Relaxed structures: Fm-3m NbN(100) on Pm-3m SrMg(100)

9 cells of NbN(100) on 5 of SrMg(100), with [01-1] along [012]; the film is strained by +0.0% and +0.0% in the plane and +0.3% along its normal. The learned potential PET-MAD placed the film on the substrate, for up to three pairs of terminations. DFT then relaxed up to 6 Å on each side of the interface, with the rest of the substrate held and the rest of the film rigid, and the same atoms of each slab alone.

The interface (15 Mg, 54 N, 54 Nb and 15 Sr atoms), relaxed in r2SCAN+rVV10:
138
Lattice="4.1791 8.3582 0 -8.3582 4.1791 0 0 0 38.4" pbc="T T F"
Sr -0.002 0.006 7.635
Sr -4.181 4.185 7.635
Sr -0.002 4.185 7.635
Sr -4.182 8.364 7.635
Sr -0.002 8.364 7.635
Mg -2.09 2.093 9.703
Mg -6.269 6.272 9.703
Mg -2.09 6.272 9.703
Mg 2.089 6.272 9.703
Mg -2.09 10.451 9.703
Sr -4.182 4.179 11.764
Sr -0.003 4.179 11.764
Sr -4.182 8.358 11.764
Sr -0.003 8.358 11.764
Sr 4.176 8.358 11.764
Mg -2.196 6.248 13.749
Mg -2.189 2.145 13.964
Mg 2.099 6.576 14.112
Sr -6.154 5.807 14.629
Mg -1.26 10.537 14.578
Mg 0.272 4.487 15.057
Sr -4.013 8.835 16.326
Sr -2.626 4.468 16.747
Sr -0.818 7.482 16.65
Sr 3.188 8.732 16.813
Mg 1.692 5.862 17.535
Mg -6.358 3.205 17.572
Mg 0.478 3.218 17.683
Mg 0.327 10.14 17.686
Mg -5.309 5.982 17.801
N -0.994 7.375 19.411
N -3.784 8.745 19.382
N -2.432 4.662 19.525
N 1.717 5.935 19.634
N 3.089 8.71 19.588
Nb -4.48 10.731 19.737
N -2.366 11.556 19.748
Nb -1.743 2.564 19.774
N 0.42 3.227 19.826
Nb -0.438 5.293 19.807
Nb -3.063 6.772 19.771
Nb 1.074 8.018 19.79
Nb -5.752 8.147 19.838
Nb -1.803 9.362 19.771
N 0.318 10.109 19.825
Nb -4.346 3.865 19.856
Nb -7.495 5.259 19.871
N -5.226 5.983 19.879
Nb -2.408 4.523 21.829
Nb 1.749 6.022 21.83
Nb -1.02 7.347 21.756
Nb -3.836 8.775 21.791
Nb 3.193 8.812 21.82
N -3.075 6.641 21.936
N -1.751 9.4 21.924
N -4.501 10.886 21.925
Nb -2.371 11.516 21.904
N -1.794 2.448 21.968
Nb 0.313 3.099 21.996
N -4.521 3.97 22.005
N -7.192 5.242 22.006
N -0.334 5.236 21.968
Nb -5.157 6.087 22.046
N -5.98 8.11 21.969
N 1.07 8.125 21.955
Nb 0.278 10.19 21.994
N -1.169 7.446 24.036
N -3.721 8.866 24.026
N -2.416 4.579 24.15
N 1.87 5.849 24.072
N 3.043 8.674 24.054
N -2.536 11.65 24.111
Nb -1.53 2.435 24.182
N 0.473 3.368 24.155
Nb -4.592 3.672 24.166
Nb -7.476 5.37 24.172
Nb -0.224 5.473 24.185
N -5.279 5.775 24.188
Nb -3.278 6.745 24.176
Nb -5.708 7.942 24.157
Nb 0.979 7.872 24.187
Nb -1.637 9.612 24.167
N 0.548 10.044 24.163
Nb -4.537 10.857 24.186
N -1.715 2.483 26.314
Nb 0.375 3.18 26.314
N -4.501 3.876 26.314
Nb -2.411 4.573 26.314
N -7.287 5.269 26.314
N -0.322 5.269 26.314
Nb -5.197 5.966 26.314
Nb 1.768 5.966 26.314
N -3.108 6.662 26.314
Nb -1.018 7.359 26.314
N -5.894 8.056 26.314
N 1.071 8.056 26.314
Nb -3.804 8.752 26.314
Nb 3.161 8.752 26.314
N -1.715 9.448 26.314
Nb 0.375 10.145 26.314
N -4.501 10.842 26.314
Nb -2.411 11.538 26.314
N 0.381 3.186 28.477
N -2.405 4.579 28.477
N -5.191 5.972 28.477
N 1.774 5.972 28.477
N -1.012 7.365 28.477
N -3.798 8.758 28.477
N 3.167 8.758 28.477
N 0.381 10.151 28.477
N -2.405 11.544 28.477
Nb -1.708 2.491 28.666
Nb -4.495 3.884 28.666
Nb -7.281 5.277 28.666
Nb -0.315 5.277 28.666
Nb -3.102 6.67 28.666
Nb -5.888 8.063 28.666
Nb 1.078 8.063 28.666
Nb -1.708 9.456 28.666
Nb -4.495 10.849 28.666
Nb 0.377 3.183 30.588
Nb -2.409 4.576 30.588
Nb -5.196 5.969 30.588
Nb 1.77 5.969 30.588
Nb -1.016 7.362 30.588
Nb -3.802 8.755 30.588
Nb 3.163 8.755 30.588
Nb 0.377 10.148 30.588
Nb -2.409 11.541 30.588
N -1.711 2.486 30.864
N -4.497 3.879 30.864
N -7.284 5.272 30.864
N -0.318 5.272 30.864
N -3.104 6.665 30.864
N -5.891 8.058 30.864
N 1.075 8.058 30.864
N -1.711 9.451 30.864
N -4.497 10.844 30.864

The strained slab of Fm-3m NbN(100) alone (54 N and 54 Nb atoms), relaxed in r2SCAN+rVV10:
108
Lattice="4.1791 8.3582 0 -8.3582 4.1791 0 0 0 25.6" pbc="T T F"
N -1.444 0.764 7.051
N -4.23 2.159 7.054
N -7.014 3.548 7.056
N -0.052 3.552 7.054
N -2.835 4.941 7.056
N -5.623 6.336 7.052
N 1.344 6.334 7.056
N -1.444 7.729 7.052
N -4.23 9.124 7.055
Nb 0.64 1.464 7.401
Nb -2.137 2.855 7.398
Nb 2.043 4.247 7.398
Nb -4.933 4.258 7.399
Nb -0.753 5.651 7.399
Nb -3.539 7.035 7.401
Nb 3.426 7.044 7.4
Nb 0.64 8.43 7.401
Nb -2.136 9.819 7.398
Nb -0.021 3.452 9.344
Nb -2.805 4.847 9.347
Nb -5.586 6.239 9.349
Nb 1.374 6.239 9.348
Nb -1.407 7.632 9.349
Nb -4.201 9.024 9.344
Nb 2.772 9.025 9.349
Nb -0.021 10.417 9.344
Nb -2.805 11.811 9.347
N -2.108 2.748 9.527
N -4.892 4.142 9.528
N 2.071 4.141 9.528
N -7.673 5.538 9.53
N -0.713 5.535 9.528
N -3.495 6.931 9.53
N 0.685 8.324 9.53
N -2.108 9.713 9.528
N -4.892 11.107 9.528
N -1.435 0.747 11.595
N -4.225 2.139 11.594
N -7.011 3.533 11.595
N -0.046 3.532 11.594
N -2.832 4.926 11.595
N -5.613 6.319 11.596
N 1.347 6.319 11.595
N -1.434 7.712 11.595
N -4.225 9.104 11.594
Nb 0.646 1.47 11.84
Nb -2.139 2.863 11.84
Nb -4.93 4.25 11.838
Nb 2.04 4.255 11.84
Nb -0.75 5.643 11.838
Nb -3.533 7.042 11.84
Nb 3.429 7.036 11.839
Nb 0.646 8.434 11.84
Nb -2.139 9.828 11.84
N -2.015 2.443 13.898
Nb 0.075 3.14 13.898
N -4.801 3.837 13.898
Nb -2.711 4.533 13.898
N -7.587 5.229 13.898
N -0.622 5.229 13.898
Nb -5.497 5.926 13.898
Nb 1.468 5.926 13.898
N -3.408 6.622 13.898
Nb -1.318 7.319 13.898
N -6.194 8.016 13.898
N 0.771 8.016 13.898
Nb -4.104 8.712 13.898
Nb 2.861 8.712 13.898
N -2.015 9.409 13.898
Nb 0.075 10.105 13.898
N -4.801 10.802 13.898
Nb -2.711 11.498 13.898
N 0.081 3.146 16.061
N -2.705 4.539 16.061
N -5.491 5.932 16.061
N 1.474 5.932 16.061
N -1.312 7.325 16.061
N -4.098 8.718 16.061
N 2.867 8.718 16.061
N 0.081 10.111 16.061
N -2.705 11.504 16.061
Nb -2.009 2.451 16.25
Nb -4.795 3.844 16.25
Nb -7.581 5.237 16.25
Nb -0.615 5.237 16.25
Nb -3.402 6.63 16.25
Nb -6.188 8.023 16.25
Nb 0.777 8.023 16.25
Nb -2.009 9.416 16.25
Nb -4.795 10.809 16.25
Nb 0.076 3.143 18.172
Nb -2.709 4.536 18.172
Nb -5.496 5.929 18.172
Nb 1.47 5.929 18.172
Nb -1.317 7.322 18.172
Nb -4.103 8.715 18.172
Nb 2.863 8.715 18.172
Nb 0.077 10.108 18.172
Nb -2.709 11.501 18.172
N -2.011 2.446 18.448
N -4.798 3.839 18.448
N -7.584 5.232 18.448
N -0.619 5.232 18.448
N -3.405 6.625 18.448
N -6.191 8.018 18.448
N 0.775 8.018 18.448
N -2.012 9.411 18.448
N -4.798 10.804 18.448

The interface (15 Mg, 54 N, 54 Nb and 15 Sr atoms), relaxed in r2SCAN+rVV10:
138
Lattice="4.1791 8.3582 0 -8.3582 4.1791 0 0 0 38.4" pbc="T T F"
Mg -2.09 2.089 7.066
Mg -6.269 6.268 7.066
Mg -2.09 6.268 7.066
Mg 2.089 6.268 7.066
Mg -2.09 10.447 7.066
Sr 0 0 9.11
Sr -4.179 4.179 9.11
Sr 0 4.179 9.11
Sr -4.179 8.358 9.11
Sr 0 8.358 9.11
Mg -2.086 2.092 11.2
Mg -6.265 6.272 11.2
Mg -2.086 6.271 11.2
Mg 2.093 6.271 11.2
Mg -2.086 10.451 11.2
Sr -0.028 0.046 13.336
Sr -4.218 4.151 13.345
Sr 0.061 4.215 13.366
Sr -4.148 8.316 13.369
Sr -0.014 8.363 13.458
Mg -2.057 2.265 15.5
Mg -2.124 6.081 15.542
Mg 2.281 6.281 15.524
Mg -6.255 6.217 15.561
Mg -2.297 10.511 15.563
Sr -0.082 8.383 17.645
Sr -0.244 0.335 17.737
Sr -4.284 3.929 17.752
Sr 0.342 4.354 17.758
Sr -4.099 8.091 17.762
N -0.211 1.521 20.221
N -3.114 3.002 20.238
N -5.768 4.345 20.197
N 2.572 7.23 20.238
N -0.217 8.551 20.24
N -3.049 9.845 20.2
N 1.129 4.35 20.324
N -4.423 7.19 20.291
N -1.576 5.745 20.36
Nb -6.506 6.373 20.538
Nb 0.524 6.487 20.622
Nb -2.296 7.803 20.642
Nb 1.876 9.349 20.576
Nb -5.131 9.357 20.631
Nb -1.045 10.599 20.587
Nb -1.031 3.622 20.658
Nb -3.655 5.099 20.664
Nb -3.668 11.9 20.659
Nb -0.158 1.636 22.545
Nb -2.948 2.981 22.58
Nb -5.735 4.408 22.555
Nb 1.252 4.38 22.578
Nb -1.533 5.795 22.643
Nb -4.348 7.167 22.572
Nb 2.591 7.171 22.582
Nb -0.166 8.553 22.56
Nb -2.941 9.95 22.587
N -6.428 6.495 22.712
N 1.935 9.245 22.72
N -0.841 10.662 22.72
N -0.84 3.72 22.777
N -3.632 5.073 22.772
N 0.532 6.463 22.766
N -2.26 7.879 22.769
N -5.017 9.246 22.76
N -3.667 12.069 22.75
N -0.248 1.565 24.797
N -3.033 2.965 24.814
N -5.824 4.359 24.797
N 1.147 4.356 24.824
N -4.433 7.149 24.824
N 2.536 7.147 24.815
N -0.251 8.542 24.811
N -3.03 9.941 24.813
N -1.645 5.749 24.853
Nb -0.963 3.635 25.053
Nb -3.769 5.057 25.061
Nb -6.541 6.431 25.058
Nb 0.426 6.443 25.055
Nb -2.364 7.838 25.06
Nb -5.152 9.243 25.051
Nb 1.817 9.237 25.055
Nb -0.962 10.621 25.05
Nb -3.754 12.013 25.053
N -1.953 1 27.118
Nb 0.137 1.697 27.118
N -4.739 2.393 27.118
Nb -2.649 3.09 27.118
N -7.525 3.786 27.118
N -0.559 3.786 27.118
Nb -5.435 4.483 27.118
Nb 1.53 4.483 27.118
N -3.346 5.179 27.118
Nb -1.256 5.876 27.118
N -6.132 6.572 27.118
N 0.834 6.572 27.118
Nb -4.042 7.269 27.118
Nb 2.923 7.269 27.118
N -1.953 7.965 27.118
Nb 0.137 8.662 27.118
N -4.739 9.358 27.118
Nb -2.649 10.055 27.118
N 0.143 1.702 29.281
N -2.643 3.095 29.281
N -5.429 4.488 29.281
N 1.536 4.488 29.281
N -1.25 5.881 29.281
N -4.036 7.274 29.281
N 2.929 7.275 29.281
N 0.143 8.668 29.281
N -2.643 10.06 29.281
Nb -1.946 1.007 29.469
Nb -4.732 2.4 29.469
Nb -7.518 3.793 29.469
Nb -0.553 3.793 29.469
Nb -3.34 5.186 29.469
Nb -6.125 6.579 29.469
Nb 0.84 6.579 29.469
Nb -1.946 7.972 29.469
Nb -4.732 9.365 29.469
Nb 0.139 1.699 31.391
Nb -2.647 3.092 31.391
Nb -5.434 4.485 31.391
Nb 1.532 4.485 31.391
Nb -1.254 5.878 31.391
Nb -4.04 7.271 31.391
Nb 2.925 7.271 31.391
Nb 0.139 8.665 31.391
Nb -2.647 10.057 31.391
N -1.949 1.002 31.668
N -4.735 2.395 31.668
N -7.521 3.788 31.668
N -0.556 3.788 31.668
N -3.342 5.181 31.668
N -6.129 6.574 31.668
N 0.837 6.574 31.668
N -1.949 7.967 31.668
N -4.735 9.36 31.668
